Relaxed structures from a DFT study of a Si dangling bond (backed by three Si, a centre of the Pb family) near the interface of Si2N2O on Si(001)

They can include metastable forms and reference structures, such as a clean host or a free molecule. Learned potentials proposed many of the starting structures, and made any amorphous part.

A reaction's end (H10N51O25Si161, net moment 1 μB), relaxed in r2SCAN:
247
Lattice="11.5491 0 0 0 11.5491 0 -0.0578 0.2343 28.0609" pbc="T T T"
O 7.344 7.499 0.131
N 11.315 0.231 0.173
N 3.49 3.345 0.377
Si 9.483 3.904 0.732
Si 6.525 11.487 0.666
Si 1.368 0.348 0.891
Si 5.091 3.707 0.927
Si 5.87 7.651 0.868
Si 1.368 7.792 0.912
Si 9.691 0.097 0.983
Si 10.478 7.81 0.996
Si 2.065 4.032 1.157
Si 5.802 1.81 2.106
Si 9.618 5.869 2.082
Si 5.947 9.655 2.108
Si 1.89 9.823 2.052
Si 5.574 5.72 2.185
Si 9.516 2.055 2.261
Si 9.749 9.673 2.254
Si 1.665 2.091 2.421
Si 1.92 5.995 2.369
Si 7.635 5.811 3.442
Si 3.888 9.757 3.387
Si 3.8 1.906 3.488
Si 7.612 1.976 3.593
Si 11.469 5.774 3.597
Si 7.777 9.613 3.569
Si 0.083 9.746 3.621
Si 11.352 2.031 3.747
Si 3.82 5.924 3.696
Si 3.826 3.872 4.871
Si 7.661 3.929 4.892
Si 7.674 7.695 4.912
Si 11.527 7.759 4.919
Si 3.859 7.889 4.922
Si 3.822 11.588 4.895
Si 7.689 11.57 4.916
Si 11.505 0.067 5.021
Si 11.472 3.941 5.046
Si 5.737 3.92 6.249
Si 1.919 0.056 6.302
Si 1.921 3.878 6.272
Si 9.534 3.919 6.327
Si 9.597 7.736 6.294
Si 1.916 7.771 6.275
Si 5.763 7.789 6.302
Si 5.75 11.593 6.263
Si 9.57 11.581 6.337
Si 5.755 1.992 7.612
Si 1.932 5.809 7.614
Si 5.73 5.823 7.637
Si 1.915 1.98 7.656
Si 9.576 1.981 7.663
Si 9.584 5.822 7.68
Si 1.892 9.68 7.661
Si 5.756 9.704 7.671
Si 9.571 9.659 7.683
Si 3.842 2 8.995
Si 7.655 1.985 9.01
Si 11.521 1.98 8.997
Si 0.001 5.774 8.979
Si 3.817 5.789 9.012
Si 7.651 5.802 9.017
Si 3.822 9.688 9.025
Si 11.52 9.668 9.022
Si 7.656 9.697 9.054
Si -0.003 7.695 10.317
Si 3.818 7.722 10.334
Si 7.654 7.731 10.345
Si 3.829 0.099 10.365
Si 7.662 0.095 10.403
Si -0.011 3.875 10.399
Si 3.812 3.877 10.418
Si 7.663 3.876 10.41
Si 11.522 11.62 10.363
Si 9.611 7.691 11.64
Si 1.904 0.136 11.72
Si 1.903 7.717 11.692
Si 5.732 7.668 11.685
Si 9.608 11.63 11.734
Si 5.728 0.099 11.761
Si 5.736 3.846 11.784
Si 1.887 3.868 11.815
Si 9.608 3.86 11.767
Si 5.723 9.626 12.938
Si 9.628 9.624 12.945
Si 1.901 9.704 12.936
Si 1.91 5.833 13.123
Si 5.749 5.774 13.11
Si 9.568 5.822 13.064
Si 5.72 1.975 13.245
Si 9.652 1.954 13.191
Si 1.88 1.966 13.26
Si 7.667 9.496 14.2
Si 3.801 9.624 14.27
Si 0.003 9.792 14.28
Si 11.478 5.94 14.407
Si 7.724 1.902 14.539
Si 7.673 5.738 14.476
Si 3.851 5.76 14.499
Si 3.788 1.957 14.691
Si 11.515 1.998 14.711
Si 7.678 11.322 15.583
Si 7.573 7.71 15.736
Si 3.783 7.765 15.697
Si 11.514 7.955 15.657
Si 3.878 11.373 15.796
Si 7.775 3.853 15.92
Si -0.017 4.147 15.89
Si 11.467 11.446 15.95
Si 3.79 3.969 16.073
Si 9.542 8.173 16.893
Si 5.865 10.689 16.921
Si 1.853 7.815 17.063
Si 5.631 8.176 17.073
Si 1.947 11.004 17.156
Si 9.376 11.064 17.191
Si 5.852 3.67 17.252
Si 9.68 4.375 17.352
Si 1.81 4.622 17.362
N 1.929 9.382 17.934
O 9.238 0.915 17.999
N 1.686 6.291 18.024
N 9.101 9.532 18.035
N 2.3 0.626 18.319
N 6.05 2.218 18.279
H 10.912 2.608 18.322
O 5.278 7.295 18.444
Si 9.745 6.561 18.477
N 10.084 3.134 18.616
O 1.578 3.551 18.557
N 6.211 4.71 18.63
Si 6.216 0.534 18.758
H 0.257 1.492 18.938
N 8.239 7.14 19.097
Si 8.932 1.73 19.413
Si 1.539 2.097 19.363
H 10.392 3.665 19.432
Si 5.412 5.989 19.436
Si 8.301 8.833 19.485
Si 3.37 0.357 19.627
Si 6.519 3.296 19.571
N 11.013 7.049 19.62
Si 1.669 9.462 19.647
N 4.92 11.229 19.611
Si 1.116 6.567 19.687
N 7.555 0.624 19.856
H 7.862 6.645 19.901
O 6.839 9.417 19.921
N 3.199 2.009 20.05
N 4.01 5.165 19.987
O 0.084 9.645 19.981
N 8.077 3.146 20.117
N 2.114 7.927 20.324
O 10.02 1.276 20.548
N 2.491 10.685 20.531
Si 3.952 3.389 20.655
Si 10.85 8.409 20.707
N 1.285 5.376 20.84
O 6.212 6.479 20.832
Si 5.548 10.045 20.763
O 5.538 3.114 20.854
N 9.234 8.794 20.937
N 0.725 2.575 21.048
Si 2.957 5.506 21.274
N 4.732 8.632 21.44
Si 7.548 0.39 21.554
Si 10.776 2.159 21.682
Si 8.317 3.307 21.809
Si 1.287 3.952 21.834
Si 3.076 8.164 21.798
O 9.933 3.575 21.893
N 3.002 3.926 21.919
N 6.08 11.17 21.98
Si 5.895 7.471 22.113
O -0.033 8.196 22.177
Si 2.41 10.838 22.216
H 7.533 4.409 22.35
N 8.74 11 22.332
N 3.055 6.628 22.535
Si 8.688 9.322 22.474
N 7.999 1.776 22.564
N 7.167 8.5 22.728
O 3.638 11.737 22.671
O 1.074 11.487 22.81
N 2.554 9.313 22.936
Si 5.152 0.347 23.194
N 10.717 1.46 23.283
Si 9.114 0.724 23.438
N 5.173 2.052 23.405
H 6.045 2.562 23.4
N 0.806 4.323 23.508
N 5.375 6.42 23.489
H 6.77 8.869 23.594
Si 11.095 8.089 23.743
Si 0.798 1.116 23.891
O 7.937 6.118 23.9
N 9.73 9.14 23.915
N 2.201 2.14 23.983
Si 3.766 5.997 24.006
N 10.521 6.523 23.977
Si 3.877 2.624 24.305
N 3.506 4.334 24.46
Si 11.309 5.14 24.495
Si 6.515 5.991 24.635
Si 2.192 9.395 24.6
Si 1.901 3.69 24.678
N 0.888 8.242 24.828
N 5.385 11.367 24.801
Si 9.196 5.965 24.856
H 1.783 10.727 24.932
N 8.498 11.554 24.926
N 9.86 4.376 25.056
H 5.189 10.421 25.099
O 6.557 4.484 25.24
Si 9.201 10.032 25.288
N 3.192 6.789 25.438
O 0.569 0.729 25.463
O 3.468 9.309 25.683
O 6.411 7.117 25.818
Si 1.496 7.028 25.896
N 4.12 2.092 25.983
N 0.609 5.61 25.965
Si 5.401 0.977 26.06
O 8.08 9.188 26.128
N 6.85 1.956 26.156
N 9.776 1.737 26.336
N 1.627 3.291 26.35
O 8.896 6.681 26.288
O 10.413 10.492 26.288
Si 8.241 0.977 26.372
Si 10.97 0.482 26.539
Si 9.75 3.432 26.464
Si 6.866 3.624 26.606
Si 7.686 7.711 26.63
Si 3.548 7.984 26.637
Si 2.93 2.458 27.147
Si 0.776 4.45 27.284
N 8.356 3.875 27.389
N 1.987 7.748 27.395
O 5.436 11.651 27.452
O 5.771 4.239 27.587
H 10.019 8.19 27.647
N 10.78 3.959 27.725
O 4.704 8.074 27.733
O 2.389 1.039 27.793
N 8.127 0.284 28.016

A reaction's end (H10N51O25Si161, net moment 1 μB), relaxed in r2SCAN:
247
Lattice="11.5491 0 0 0 11.5491 0 -0.0578 0.2343 28.0609" pbc="T T T"
O 7.369 7.489 0.126
N 11.323 0.259 0.173
N 3.496 3.34 0.365
Si 9.492 3.93 0.72
Si 6.535 11.496 0.668
Si 1.378 0.346 0.89
Si 5.096 3.708 0.924
Si 5.9 7.634 0.881
Si 1.368 7.773 0.923
Si 9.698 0.109 0.985
Si 10.481 7.808 0.997
Si 2.07 4.028 1.144
Si 1.892 9.814 2.04
Si 5.808 1.81 2.099
Si 9.618 5.871 2.084
Si 5.959 9.65 2.096
Si 9.521 2.068 2.245
Si 5.583 5.707 2.193
Si 9.751 9.675 2.243
Si 1.668 2.087 2.413
Si 1.917 5.978 2.374
Si 7.639 5.794 3.448
Si 3.892 9.744 3.373
Si 3.803 1.901 3.479
Si 7.619 1.973 3.584
Si 11.466 5.755 3.596
Si 7.782 9.603 3.564
Si 0.083 9.734 3.611
Si 11.351 2.024 3.736
Si 3.822 5.909 3.694
Si 3.825 3.856 4.865
Si 7.661 3.913 4.895
Si 7.672 7.683 4.904
Si 11.519 7.743 4.906
Si 3.856 7.877 4.909
Si 3.818 11.575 4.878
Si 7.69 11.561 4.903
Si 11.497 0.055 5.006
Si 11.463 3.923 5.044
Si 5.732 3.9 6.245
Si 5.747 11.576 6.246
Si 1.915 3.853 6.261
Si 9.53 3.899 6.333
Si 1.908 7.746 6.255
Si 9.591 7.715 6.288
Si 5.758 7.767 6.289
Si 1.912 11.585 6.283
Si 9.565 11.563 6.329
Si 1.905 1.953 7.642
Si 5.745 1.967 7.603
Si 1.921 5.784 7.594
Si 5.72 5.803 7.626
Si 1.875 9.653 7.633
Si 5.749 9.683 7.649
Si 9.564 1.956 7.663
Si 9.571 5.803 7.681
Si 9.559 9.636 7.673
Si 11.513 1.947 8.99
Si 3.828 1.958 8.983
Si 7.638 1.955 9.008
Si -0.003 5.748 8.969
Si 3.801 5.758 8.993
Si 7.633 5.786 9.017
Si 3.805 9.647 8.986
Si 11.511 9.637 9.005
Si 7.64 9.669 9.042
Si -0.012 7.667 10.307
Si 3.798 7.691 10.305
Si 7.623 7.712 10.348
Si 3.805 11.588 10.334
Si 3.794 3.843 10.394
Si 11.526 3.845 10.388
Si 7.639 3.851 10.401
Si 7.637 11.609 10.397
Si 11.51 11.581 10.351
Si 9.597 7.662 11.62
Si 9.591 3.829 11.749
Si 5.687 7.648 11.681
Si 1.9 7.698 11.679
Si 1.893 11.626 11.705
Si 5.686 11.572 11.737
Si 9.593 11.582 11.715
Si 1.878 3.832 11.802
Si 5.704 3.808 11.769
Si 9.603 9.578 12.939
Si 9.549 5.792 13.046
Si 5.666 9.579 12.975
Si 1.88 9.666 12.961
Si 5.708 5.742 13.092
Si 1.909 5.81 13.095
Si 1.883 1.912 13.228
Si 5.654 1.905 13.19
Si 9.628 1.91 13.157
Si 7.643 9.381 14.182
Si 3.753 9.652 14.343
Si 11.518 9.728 14.29
Si 7.654 1.752 14.427
Si 7.637 5.67 14.44
Si 11.479 5.932 14.361
Si 3.824 5.77 14.507
Si 11.515 1.935 14.647
Si 3.763 1.938 14.698
Si 7.649 11.209 15.537
Si 3.756 7.77 15.734
Si 11.493 7.9 15.692
Si 7.646 3.684 15.754
Si 0.03 4.097 15.771
Si 7.566 7.608 15.757
Si 3.806 11.406 15.91
Si 11.432 11.404 15.94
Si 3.755 3.98 16.081
Si 5.862 10.682 16.917
Si 9.608 4.012 16.965
Si 9.529 7.963 16.967
Si 1.832 7.859 17.099
Si 5.633 8.172 17.071
Si 9.344 10.922 17.121
Si 5.83 3.663 17.236
Si 1.838 11.1 17.259
Si 1.761 4.651 17.354
H 10.844 2.273 17.915
O 9.142 0.723 17.98
N 1.905 9.445 17.989
N 9.115 9.415 18.025
N 1.644 6.31 18.064
N 6.066 2.227 18.274
N 10.124 2.866 18.324
O 1.464 3.51 18.517
O 5.304 7.311 18.465
N 1.958 0.675 18.599
N 6.26 4.721 18.593
Si 6.222 0.537 18.735
Si 9.791 6.589 18.79
H 10.598 3.463 19.003
H 9.852 5.137 19.027
Si 8.959 1.639 19.338
N 8.251 7.163 19.276
Si 1.743 2.21 19.447
Si 5.475 6 19.427
Si 6.62 3.309 19.52
Si 8.317 8.869 19.525
N 4.902 11.251 19.586
Si 3.365 0.377 19.704
Si 1.131 6.636 19.735
N 11.092 7.248 19.739
Si 1.705 9.511 19.701
N 7.541 0.64 19.865
O 6.85 9.455 19.942
N 3.384 2.083 19.971
N 8.205 3.132 20
N 4.068 5.173 19.989
H 7.88 6.725 20.114
O 0.151 9.823 20.083
O 10.114 1.209 20.431
N 2.146 7.968 20.365
N 2.594 10.668 20.619
Si 4.1 3.458 20.669
N 1.312 5.364 20.81
Si 10.905 8.595 20.787
Si 5.544 10.073 20.76
N 0.808 2.515 20.944
O 5.687 3.193 20.861
O 6.222 6.477 20.855
N 9.273 8.921 20.967
Si 2.982 5.512 21.258
N 4.759 8.646 21.447
Si 7.538 0.436 21.556
Si 10.836 2.083 21.588
Si 8.439 3.338 21.695
O 10.068 3.536 21.764
Si 1.322 3.938 21.797
Si 3.114 8.182 21.831
N 3.037 3.915 21.882
N 6.065 11.215 21.969
Si 5.914 7.49 22.119
H 7.736 4.512 22.194
O 0.02 8.36 22.25
Si 2.461 10.827 22.294
N 8.713 11.052 22.359
N 8.055 1.847 22.509
N 3.07 6.624 22.527
Si 8.687 9.373 22.504
O 3.643 0.24 22.731
N 7.189 8.511 22.743
O 1.099 11.463 22.837
N 2.636 9.31 23.015
Si 5.172 0.381 23.21
N 10.759 1.458 23.218
Si 9.129 0.78 23.429
N 5.188 2.091 23.396
H 6.057 2.606 23.421
N 0.803 4.3 23.448
N 5.388 6.439 23.489
H 6.828 8.796 23.656
Si 11.105 8.156 23.788
Si 0.817 1.118 23.889
O 7.951 6.124 23.88
N 10.55 6.564 23.938
N 9.717 9.18 23.948
N 2.203 2.16 23.963
Si 3.782 6.013 24.005
Si 3.879 2.641 24.305
N 3.498 4.351 24.448
Si 11.324 5.157 24.43
Si 6.534 6.011 24.63
Si 1.891 3.711 24.672
Si 2.222 9.415 24.668
Si 9.222 6.008 24.824
N 5.428 11.395 24.806
N 0.889 8.287 24.884
N 8.513 11.619 24.924
N 9.875 4.413 25.015
H 1.831 10.763 24.959
H 5.267 10.441 25.099
O 6.554 4.506 25.231
Si 9.187 10.087 25.307
N 3.211 6.829 25.417
O 0.557 0.745 25.451
O 6.441 7.146 25.801
O 3.469 9.338 25.777
N 0.672 5.581 25.885
Si 1.516 7.03 25.89
N 4.121 2.097 25.972
Si 5.416 0.999 26.07
O 8.061 9.241 26.142
N 6.853 1.991 26.163
O 8.933 6.743 26.246
N 9.789 1.788 26.332
N 1.628 3.274 26.337
O 10.4 10.534 26.305
Si 8.252 1.026 26.383
Si 9.757 3.485 26.44
Si 10.971 0.521 26.547
Si 6.869 3.659 26.605
Si 7.707 7.745 26.626
Si 3.56 7.973 26.669
Si 2.932 2.451 27.143
Si 0.796 4.455 27.261
N 8.365 3.927 27.365
N 2.001 7.692 27.414
O 5.445 11.668 27.453
O 5.77 4.266 27.583
H 10.035 8.186 27.643
N 10.784 4.024 27.695
O 4.726 8.029 27.749
O 2.396 1.029 27.781
N 8.137 0.312 28.009

A reaction's end (H10N51O25Si161, net moment 1 μB), relaxed in r2SCAN:
247
Lattice="11.5491 0 0 0 11.5491 0 -0.0578 0.2343 28.0609" pbc="T T T"
O 7.367 7.481 0.123
N 11.324 0.243 0.178
N 3.501 3.336 0.364
Si 9.492 3.918 0.718
Si 6.536 11.486 0.669
Si 1.38 0.339 0.897
Si 5.101 3.702 0.922
Si 5.899 7.631 0.879
Si 1.365 7.77 0.917
Si 9.697 0.102 0.988
Si 10.476 7.807 0.995
Si 2.074 4.023 1.145
Si 1.889 9.809 2.043
Si 5.806 1.806 2.101
Si 9.611 5.87 2.077
Si 5.956 9.647 2.1
Si 9.515 2.065 2.247
Si 5.579 5.706 2.19
Si 9.746 9.673 2.248
Si 1.664 2.087 2.415
Si 1.912 5.977 2.37
Si 7.633 5.803 3.448
Si 3.888 9.749 3.377
Si 3.799 1.907 3.481
Si 7.613 1.98 3.588
Si 11.458 5.762 3.591
Si 7.776 9.61 3.57
Si 0.079 9.739 3.614
Si 11.345 2.034 3.735
Si 3.816 5.917 3.691
Si 3.816 3.867 4.866
Si 7.651 3.924 4.896
Si 7.661 7.692 4.91
Si 11.508 7.75 4.904
Si 3.847 7.884 4.911
Si 3.809 11.584 4.881
Si 7.679 11.571 4.909
Si 11.487 0.067 5.004
Si 11.453 3.935 5.043
Si 5.721 3.919 6.248
Si 1.898 0.056 6.282
Si 1.903 3.873 6.26
Si 9.52 3.917 6.334
Si 9.582 7.73 6.29
Si 1.895 7.759 6.254
Si 5.745 7.784 6.296
Si 5.734 11.592 6.253
Si 9.557 11.58 6.331
Si 1.889 1.976 7.642
Si 5.731 1.99 7.607
Si 1.906 5.802 7.598
Si 5.706 5.822 7.634
Si 1.851 9.672 7.624
Si 9.553 1.976 7.664
Si 9.56 5.821 7.685
Si 5.727 9.703 7.66
Si 9.546 9.655 7.675
Si 3.809 1.993 8.984
Si 7.628 1.981 9.009
Si 11.5 1.975 8.994
Si -0.017 5.772 8.976
Si 3.784 5.786 9
Si 7.621 5.81 9.021
Si 3.768 9.678 8.984
Si 7.628 9.694 9.043
Si 11.497 9.662 9.009
Si 3.764 7.727 10.304
Si 11.519 7.693 10.314
Si 3.765 11.625 10.328
Si 7.62 0.087 10.394
Si 3.774 3.874 10.407
Si 7.627 3.877 10.405
Si 11.511 3.872 10.397
Si 7.609 7.739 10.352
Si 11.492 11.611 10.355
Si 9.582 7.692 11.63
Si 1.864 0.136 11.725
Si 1.874 7.728 11.697
Si 5.658 7.698 11.664
Si 5.654 11.605 11.708
Si 9.576 11.617 11.717
Si 5.692 3.845 11.773
Si 1.856 3.872 11.822
Si 9.576 3.86 11.76
Si 9.598 9.617 12.942
Si 5.656 9.627 12.963
Si 1.877 9.713 12.955
Si 1.876 5.842 13.13
Si 5.681 5.8 13.066
Si 9.538 5.823 13.06
Si 5.626 1.926 13.171
Si 9.612 1.943 13.169
Si 1.834 1.973 13.276
Si 7.632 9.443 14.178
Si 3.751 9.685 14.336
Si -0.027 9.795 14.281
Si 7.62 1.768 14.396
Si 7.598 5.742 14.41
Si 11.444 5.971 14.418
Si 3.82 5.796 14.506
Si 3.752 1.969 14.7
Si 11.452 2.01 14.72
Si 7.363 3.73 15.563
Si 7.636 11.261 15.556
Si 7.565 7.673 15.746
Si 3.762 7.799 15.723
Si 11.506 7.977 15.685
Si 11.513 4.179 15.895
Si 3.799 11.433 15.907
Si 11.425 11.45 15.955
Si 3.751 4.005 16.08
Si 9.534 8.118 16.925
Si 5.848 10.7 16.919
H 8.547 4.184 17.096
Si 1.848 7.878 17.093
Si 5.633 8.191 17.072
Si 9.34 11.029 17.143
Si 5.785 3.658 17.245
Si 1.802 4.664 17.341
Si 1.842 11.114 17.264
Si 9.952 4.43 17.627
O 9.22 0.9 17.944
N 1.915 9.457 17.99
N 9.101 9.509 18.042
H 11.025 2.429 18.11
N 1.689 6.323 18.052
N 6.069 2.225 18.28
O 1.582 3.525 18.531
O 5.315 7.307 18.458
N 1.986 0.682 18.605
N 10.351 2.981 18.634
N 6.273 4.716 18.587
Si 9.841 6.587 18.599
Si 6.236 0.535 18.74
N 8.305 7.124 19.181
Si 9.007 1.66 19.381
H 10.852 3.343 19.445
Si 5.496 5.999 19.424
Si 1.798 2.211 19.455
Si 6.638 3.31 19.514
Si 8.331 8.836 19.506
N 4.921 11.23 19.597
Si 3.382 0.354 19.715
Si 1.154 6.601 19.715
N 11.082 7.139 19.703
Si 1.698 9.486 19.699
N 7.584 0.621 19.848
O 6.863 9.416 19.938
N 3.421 2.055 20.01
N 8.22 3.134 20.012
N 4.1 5.164 20.007
H 7.958 6.659 20.016
O 0.13 9.735 20.066
N 2.149 7.944 20.358
O 10.119 1.154 20.489
N 2.579 10.65 20.612
Si 4.131 3.443 20.688
N 1.336 5.34 20.804
O 6.269 6.483 20.838
Si 10.894 8.492 20.765
Si 5.564 10.045 20.76
N 0.823 2.504 20.942
O 5.722 3.191 20.869
N 9.266 8.834 20.964
Si 3.003 5.497 21.262
N 4.766 8.625 21.447
Si 7.568 0.403 21.543
Si 10.864 2.045 21.619
Si 8.455 3.311 21.716
O 10.088 3.5 21.772
Si 1.343 3.922 21.803
Si 3.117 8.162 21.826
N 3.058 3.901 21.89
N 6.092 11.193 21.964
Si 5.931 7.471 22.115
H 7.762 4.483 22.229
O 0.019 8.271 22.227
Si 2.468 10.808 22.288
N 8.742 11.014 22.346
N 8.072 1.811 22.509
N 3.073 6.609 22.531
Si 8.701 9.336 22.497
O 3.664 0.21 22.713
N 7.192 8.5 22.749
O 1.114 11.453 22.84
N 2.631 9.29 23.005
Si 5.19 0.362 23.202
N 10.775 1.431 23.245
Si 9.144 0.74 23.429
N 5.197 2.072 23.392
H 6.067 2.586 23.421
N 0.817 4.28 23.451
N 5.398 6.413 23.479
H 6.81 8.823 23.64
Si 11.114 8.113 23.775
Si 0.836 1.095 23.909
O 7.959 6.103 23.882
N 10.551 6.53 23.945
N 9.739 9.15 23.938
N 2.217 2.14 23.967
Si 3.791 5.995 24.005
Si 3.893 2.624 24.308
Si 11.33 5.128 24.435
N 3.51 4.334 24.452
Si 6.539 5.989 24.627
Si 1.905 3.692 24.677
Si 2.221 9.388 24.658
Si 9.225 5.975 24.833
N 5.433 11.376 24.8
N 0.898 8.252 24.869
N 8.521 11.584 24.919
N 9.881 4.38 25.018
H 1.819 10.73 24.955
H 5.253 10.424 25.093
O 6.56 4.483 25.227
Si 9.205 10.055 25.3
N 3.22 6.808 25.42
O 0.582 0.725 25.472
O 6.444 7.122 25.8
O 3.473 9.32 25.761
N 0.676 5.559 25.888
Si 1.524 7.007 25.889
N 4.131 2.08 25.975
Si 5.423 0.979 26.067
O 8.078 9.209 26.131
N 6.862 1.968 26.153
N 9.796 1.758 26.327
N 1.635 3.256 26.34
O 8.933 6.707 26.255
O 10.416 10.508 26.298
Si 8.258 0.998 26.377
Si 9.764 3.454 26.444
Si 10.981 0.496 26.552
Si 6.875 3.635 26.6
Si 7.71 7.719 26.624
Si 3.563 7.962 26.666
Si 2.942 2.438 27.148
Si 0.799 4.435 27.264
N 8.37 3.9 27.362
N 2.002 7.684 27.408
O 5.45 11.65 27.45
O 5.78 4.246 27.58
H 10.024 8.19 27.643
N 10.788 3.998 27.698
O 4.729 8.031 27.745
O 2.404 1.019 27.792
N 8.14 0.295 28.007
